Relaxed crystal structures

AgHg3Cl8 (P-1), relaxed in r2SCAN+rVV10:
{"group": "P-1", "cell": {"a": 7.09, "b": 7.588, "c": 7.389, "alpha": 119.84, "beta": 109.33, "gamma": 95.06}, "sites": [["Ag", "1a", 0, 0, 0], ["Hg", "1c", 0, 0.5, 0], ["Hg", "1f", 0.5, 0, 0.5], ["Hg", "1h", 0.5, 0.5, 0.5], ["Cl", "2i", 0.2434, 0.785, -0.0073], ["Cl", "2i", 0.2337, 0.2498, -0.0152], ["Cl", "2i", 0.2297, 0.7737, 0.4856], ["Cl", "2i", 0.2542, 0.2894, 0.5213]]}

K2Hg2NiBr8 (C2/m), relaxed in r2SCAN+rVV10:
{"group": "C2/m", "cell": {"a": 11.705, "b": 6.933, "c": 9.844, "beta": 107.97}, "sites": [["K", "4i", 0.3988, 0, 0.1709], ["Hg", "4i", 0.1323, 0, 0.3979], ["Ni", "2a", 0, 0, 0], ["Br", "4i", 0.0907, 0, 0.7011], ["Br", "4i", 0.3544, 0, 0.5029], ["Br", "8j", 0.1333, 0.2367, 0.1246]]}

K2Hg2NiBr8 (C2/m), relaxed in r2SCAN+rVV10:
{"group": "C2/m", "cell": {"a": 11.78, "b": 7.186, "c": 9.391, "beta": 105.71}, "sites": [["K", "4i", 0.4055, 0, 0.1726], ["Hg", "4i", 0.1398, 0, 0.3856], ["Ni", "2a", 0, 0, 0], ["Br", "4i", 0.0787, 0, 0.7236], ["Br", "4i", 0.3541, 0, 0.5076], ["Br", "8j", 0.1428, 0.242, 0.1244]]}

HgMnCl4 (R-3m), relaxed in r2SCAN+rVV10:
{"group": "R-3m", "cell": {"a": 3.774, "c": 35.029}, "sites": [["Hg", "3a", 0, 0, 0], ["Mn", "3b", 0, 0, 0.5], ["Cl", "6c", 0, 0, 0.2049], ["Cl", "6c", 0, 0, 0.3772]]}

Cs3Hg2MnCl9 (R-3m), relaxed in r2SCAN+rVV10:
{"group": "R-3m", "cell": {"a": 7.344, "c": 28.227}, "sites": [["Cs", "3a", 0, 0, 0], ["Cs", "6c", 0, 0, 0.2212], ["Hg", "6c", 0, 0, 0.3875], ["Mn", "3b", 0, 0, 0.5], ["Cl", "9e", 0.5, 0, 0], ["Cl", "18h", 0.1629, 0.8371, 0.5526]]}

Cs3Hg2MnCl9 (P-3m1), relaxed in r2SCAN+rVV10:
{"group": "P-3m1", "cell": {"a": 7.36, "c": 9.021}, "sites": [["Cs", "1a", 0, 0, 0], ["Cs", "2d", "1/3", "2/3", 0.668], ["Mn", "1b", 0, 0, 0.5], ["Hg", "2d", "1/3", "2/3", 0.1745], ["Cl", "3e", 0.5, 0, 0], ["Cl", "6i", 0.1609, 0.8391, 0.3406]]}

Cs3Hg2MnCl9 (P-3m1), relaxed in HSE06+D3:
{"group": "P-3m1", "cell": {"a": 7.36, "c": 8.987}, "sites": [["Cs", "1a", 0, 0, 0], ["Cs", "2d", "1/3", "2/3", 0.6684], ["Mn", "1b", 0, 0, 0.5], ["Hg", "2d", "1/3", "2/3", 0.1743], ["Cl", "3e", 0.5, 0, 0], ["Cl", "6i", 0.1618, 0.8382, 0.34]]}

Cs3Hg2MnCl9 (R-3m), relaxed in HSE06+D3:
{"group": "R-3m", "cell": {"a": 7.347, "c": 28.201}, "sites": [["Cs", "3a", 0, 0, 0], ["Cs", "6c", 0, 0, 0.2207], ["Hg", "6c", 0, 0, 0.3872], ["Mn", "3b", 0, 0, 0.5], ["Cl", "9e", 0.5, 0, 0], ["Cl", "18h", 0.162, 0.838, 0.553]]}

Cs2Hg2NiBr8 (C2/m), relaxed in r2SCAN+rVV10:
{"group": "C2/m", "cell": {"a": 12.362, "b": 7.127, "c": 10.313, "beta": 111.44}, "sites": [["Cs", "4i", 0.3921, 0, 0.1736], ["Hg", "4i", 0.1279, 0, 0.3928], ["Ni", "2a", 0, 0, 0], ["Br", "4i", 0.0883, 0, 0.6966], ["Br", "4i", 0.3428, 0, 0.5094], ["Br", "8j", 0.1247, 0.2314, 0.1348]]}

Cs2HgNiCl6 (I4/mmm), relaxed in r2SCAN+rVV10:
{"group": "I4/mmm", "cell": {"a": 7.2, "c": 10.087}, "sites": [["Cs", "4d", 0, 0.5, 0.25], ["Hg", "2a", 0, 0, 0], ["Ni", "2b", 0, 0, 0.5], ["Cl", "4e", 0, 0, 0.2596], ["Cl", "8h", 0.264, 0.264, 0]]}

HgMnCl4 (P2/m), relaxed in r2SCAN+rVV10:
{"group": "P2/m", "cell": {"a": 6.208, "b": 3.762, "c": 6.625, "beta": 110.93}, "sites": [["Hg", "1a", 0, 0, 0], ["Mn", "1f", 0, 0.5, 0.5], ["Cl", "2m", 0.2427, 0, 0.7314], ["Cl", "2n", 0.2468, 0.5, 0.2656]]}
